Relaxed structures: K2IrCl2Br4

Films of K2IrCl2Br4 were cut with (001) or (110) faces. Each has the bulk's composition, and bare surfaces. Indices refer to the conventional cell of the ordered crystal (C2/m). The in-plane lattice was held at the bulk's, and all atoms relaxed.

K2IrCl2Br4 (C2/m), spin-polarized, relaxed in PBEsol:
{"group": "C2/m", "cell": {"a": 12.004, "b": 7.151, "c": 7.3, "beta": 126.97}, "sites": [["Br", "8j", 0.0241, 0.2427, 0.786], ["Cl", "4i", 0.2394, 0, 0.2791], ["Ir", "2a", 0, 0, 0], ["K", "4i", 0.2486, 0, 0.7259]]}

The (001) surface of K2IrCl2Br4 (C2/m), 11.7 Å film, spin-polarized, relaxed in r2SCAN:
18
Lattice="7.0404 0.0655 0 -3.2859 6.2269 0 0 0 22.0936" pbc="T T F"
Br 3.3 0.243 6.634
Br 5.108 3.273 6.634
Cl 1.717 3.242 6.863
K 6.841 0.184 6.951
Ir 3.394 2.241 8.112
Cl 5.071 1.241 9.36
K -0.082 4.315 9.415
Br 1.688 1.224 9.614
Br 3.479 4.225 9.614
Br -0.757 2.683 12.48
Br 1.034 5.684 12.48
K 2.804 2.593 12.678
Cl -2.349 5.668 12.733
Ir -0.672 4.667 13.982
K 6.207 0.563 15.143
Cl 1.005 3.666 15.23
Br 2.709 0.439 15.459
Br 4.655 3.7 15.459

The (001) surface of K2IrCl2Br4 (C2/m), 11.7 Å film, spin-polarized, relaxed in PBEsol:
18
Lattice="6.9849 -0.0053 0 -3.3218 6.1445 0 0 0 22.0936" pbc="T T F"
Br 3.147 0.258 6.667
Br 4.931 3.247 6.667
Cl 1.562 3.231 6.941
K 6.678 0.178 6.989
Ir 3.257 2.219 8.158
Cl 4.948 1.21 9.372
K -0.188 4.275 9.428
Br 1.584 1.204 9.658
Br 3.355 4.173 9.658
Br -0.723 2.581 12.436
Br 1.049 5.55 12.436
K 2.821 2.479 12.666
Cl -2.315 5.544 12.722
Ir -0.624 4.535 13.935
K 6.261 0.427 15.104
Cl 1.071 3.523 15.153
Br 2.807 0.351 15.427
Br 4.687 3.502 15.427

The (110) surface of K2IrCl2Br4 (C2/m), 11.5 Å film, spin-polarized, relaxed in r2SCAN:
18
Lattice="7.0404 0.0558 0 -3.1831 6.3551 0 0 0 21.7927" pbc="T T F"
Br 3.21 0.353 6.407
Br 5.403 3.141 6.674
Cl 2.013 3.549 6.697
K 3.608 6.354 6.865
Ir 3.468 2.271 7.971
Cl 4.906 0.997 9.282
Br 1.552 1.404 9.312
K 0.088 4.533 9.331
Br 3.717 4.175 9.562
Br -0.673 2.632 12.231
K 2.956 2.274 12.462
Br 1.492 5.404 12.481
Cl -1.863 5.81 12.51
Ir -0.425 4.536 13.822
K 6.475 0.509 14.928
Cl 1.03 3.258 15.096
Br 4.681 3.722 15.119
Br 3.017 0.1 15.386

The (110) surface of K2IrCl2Br4 (C2/m), 11.5 Å film, spin-polarized, relaxed in PBEsol:
18
Lattice="6.9849 -0.003 0 -3.2103 6.2521 0 0 0 21.7927" pbc="T T F"
Br 3.13 0.344 6.461
Br 5.261 3.112 6.688
Cl 1.893 3.489 6.789
K 6.699 -0.001 6.9
Ir 3.39 2.23 8.035
Cl 4.873 0.973 9.293
K 0.029 4.446 9.311
Br 1.526 1.348 9.391
Br 3.639 4.109 9.611
Br -0.675 2.535 12.182
Br 1.438 5.296 12.401
K 2.934 2.199 12.482
Cl -1.909 5.672 12.499
Ir -0.426 4.415 13.758
K 6.46 0.39 14.893
Cl 1.071 3.155 15.004
Br 4.688 3.529 15.104
Br 3.044 0.048 15.332
